Relaxed structures from a DFT study of 4H-SiC (P63mc) with Sb on 2.08% of the Si sites (1.0×10²¹ cm⁻³); periodic array of neutral dopants, site beside 4 C (hexagonal), at the undoped r2SCAN lattice

They can include metastable forms, forms that only their symmetry keeps from distorting, and reference structures, such as a clean host or a free molecule. Many lattices were held, and may come from another functional.

A doped cell (48 C, 1 Sb and 47 Si atoms), relaxed in r2SCAN on the undoped crystal's lattice:
96
Lattice="0 0 -10.0772 -9.2335 -5.3309 0 -9.2335 5.3309 0" pbc="T T T"
Si -4.612 -2.663 -10.076
Si -10.799 -2.615 -10.073
Si -7.668 -2.615 -10.073
Si -15.332 -0.002 -10.073
Si -12.311 0 -10.074
Si -9.233 -0.005 -10.076
Si -6.156 0 -10.074
Si -3.135 -0.002 -10.073
Sb 0 0 -10.07
Si -10.803 2.617 -10.073
Si -7.664 2.617 -10.073
Si -4.621 2.668 -10.076
C -10.773 -2.666 -8.187
C -7.694 -2.666 -8.187
C -4.616 -2.665 -8.191
C -15.389 0.001 -8.187
C -12.311 0 -8.191
C -9.233 -0.001 -8.191
C -6.156 0 -8.191
C -3.078 0.001 -8.187
C -10.772 2.665 -8.187
C -7.695 2.665 -8.187
C -4.617 2.666 -8.191
C 0 0 -8.008
Si -6.152 -3.552 -7.555
Si -13.844 -0.89 -7.558
Si -10.774 -0.882 -7.558
Si -7.693 -0.882 -7.558
Si -4.623 -0.89 -7.558
Si -12.316 1.773 -7.558
Si -9.233 1.773 -7.555
Si -6.151 1.773 -7.558
Si -3.082 1.779 -7.555
Si -9.233 -3.518 -7.511
Si -1.57 -0.907 -7.511
Si -7.663 4.424 -7.511
C -6.156 -3.554 -5.663
C -13.846 -0.891 -5.668
C -10.772 -0.884 -5.668
C -7.694 -0.884 -5.668
C -4.621 -0.891 -5.668
C -12.315 1.775 -5.668
C -9.233 1.778 -5.663
C -6.152 1.775 -5.668
C -3.077 1.777 -5.663
C -9.233 -3.542 -5.635
C -1.549 -0.894 -5.635
C -7.684 4.437 -5.635
Si -10.779 -2.653 -5.038
Si -7.688 -2.653 -5.038
Si -4.617 -2.666 -5.04
Si -15.376 0 -5.038
Si -12.311 0 -5.042
Si -9.233 0 -5.04
Si -6.156 0 -5.042
Si -3.091 0 -5.038
Si 0 0 -5.027
Si -10.78 2.654 -5.038
Si -7.687 2.654 -5.038
Si -4.617 2.665 -5.04
C -10.778 -2.652 -3.158
C -7.689 -2.652 -3.158
C -4.616 -2.665 -3.152
C -15.374 -0.002 -3.158
C -12.311 0 -3.156
C -9.233 -0.001 -3.152
C -6.156 0 -3.156
C -3.093 -0.002 -3.158
C -10.781 2.653 -3.158
C -7.686 2.653 -3.158
C -4.618 2.666 -3.152
C 0 0 -3.119
Si -7.661 -4.423 -2.564
Si -1.572 0.908 -2.564
Si -9.233 3.515 -2.564
Si -12.319 -1.77 -2.523
Si -9.233 -1.776 -2.526
Si -6.148 -1.77 -2.523
Si -3.079 -1.777 -2.526
Si -13.841 0.892 -2.523
Si -10.774 0.879 -2.523
Si -7.693 0.879 -2.523
Si -4.626 0.892 -2.523
Si -6.155 3.553 -2.526
C -7.55 -4.359 -0.679
C -1.683 0.972 -0.679
C -9.233 3.387 -0.679
C -12.331 -1.76 -0.627
C -9.233 -1.784 -0.628
C -6.136 -1.76 -0.627
C -3.072 -1.774 -0.628
C -13.826 0.897 -0.627
C -10.777 0.863 -0.627
C -7.69 0.863 -0.627
C -4.641 0.897 -0.627
C -6.161 3.557 -0.628

A doped cell (48 C, 1 Sb and 47 Si atoms), relaxed in r2SCAN on the undoped crystal's lattice:
96
Lattice="0 0 -10.0772 -9.2335 -5.3309 0 -9.2335 5.3309 0" pbc="T T T"
C -9.087 -5.246 -8.247
C -10.772 -2.673 -8.187
C -4.611 -2.662 -8.187
C -13.871 -2.649 -8.192
C -7.674 -2.649 -8.192
C -15.364 0.01 -8.192
C -12.315 -0.027 -8.192
C -9.229 -0.027 -8.192
C -6.181 0.01 -8.192
C -3.225 0.085 -8.247
C -10.772 2.496 -8.247
C -7.701 2.669 -8.187
Si -6.15 -3.551 -7.557
Si -12.342 -3.506 -7.557
Si -9.203 -3.506 -7.557
Si -16.871 -0.886 -7.557
Si -13.85 -0.888 -7.559
Si -10.772 -0.895 -7.557
Si -7.695 -0.888 -7.559
Si -4.674 -0.886 -7.557
Sb -1.539 -0.888 -7.561
Si -12.338 1.726 -7.557
Si -9.207 1.726 -7.557
Si -6.162 1.78 -7.557
C -9.231 -3.554 -5.663
C -6.153 -3.553 -5.664
C -16.927 -0.886 -5.663
C -13.85 -0.888 -5.667
C -10.772 -0.891 -5.664
C -7.695 -0.888 -5.667
C -4.618 -0.886 -5.663
C -12.31 1.775 -5.663
C -9.235 1.775 -5.663
C -6.158 1.778 -5.664
C -3.08 1.777 -5.663
C -1.539 -0.888 -5.49
Si -9.2 -5.312 -4.99
Si -10.772 -2.665 -5.036
Si -7.688 -2.662 -5.037
Si -4.618 -2.666 -5.036
Si -15.383 0.003 -5.037
Si -12.312 -0.007 -5.037
Si -9.233 -0.007 -5.037
Si -6.162 0.003 -5.037
Si -3.111 0.019 -4.99
Si -10.772 2.627 -4.99
Si -7.694 2.665 -5.036
Si -4.623 2.669 -5.037
C -13.854 -2.662 -3.153
C -10.772 -2.667 -3.15
C -7.691 -2.662 -3.153
C -4.616 -2.665 -3.15
C -15.384 0.002 -3.153
C -12.312 -0.005 -3.153
C -9.232 -0.005 -3.153
C -6.161 0.002 -3.153
C -7.696 2.666 -3.15
C -9.221 -5.324 -3.123
C -3.09 0.007 -3.123
C -10.772 2.652 -3.123
Si -10.772 -4.436 -2.514
Si -7.676 -4.432 -2.52
Si -15.39 -1.773 -2.521
Si -12.314 -1.78 -2.521
Si -9.231 -1.78 -2.521
Si -6.154 -1.773 -2.521
Si -3.083 -1.78 -2.514
Si -13.846 0.888 -2.521
Si -10.772 0.867 -2.52
Si -7.699 0.888 -2.521
Si -4.636 0.899 -2.52
Si -9.228 3.551 -2.514
C -7.672 -4.429 -0.638
C -15.394 -1.771 -0.626
C -12.314 -1.784 -0.626
C -9.231 -1.784 -0.626
C -6.151 -1.771 -0.626
C -3.078 -1.777 -0.619
C -13.843 0.89 -0.626
C -10.772 0.862 -0.638
C -7.702 0.89 -0.626
C -4.639 0.902 -0.638
C -1.539 0.889 -0.619
C -9.233 3.554 -0.619
Si -9.204 -5.314 -0.049
Si -13.858 -2.658 -0.003
Si -10.772 -2.663 0
Si -7.686 -2.658 -0.003
Si -4.619 -2.667 0
Si -15.379 0.003 -0.003
Si -12.314 -0.011 -0.003
Si -9.231 -0.011 -0.003
Si -6.166 0.003 -0.003
Si -3.107 0.017 -0.049
Si -10.772 2.632 -0.049
Si -7.693 2.664 0
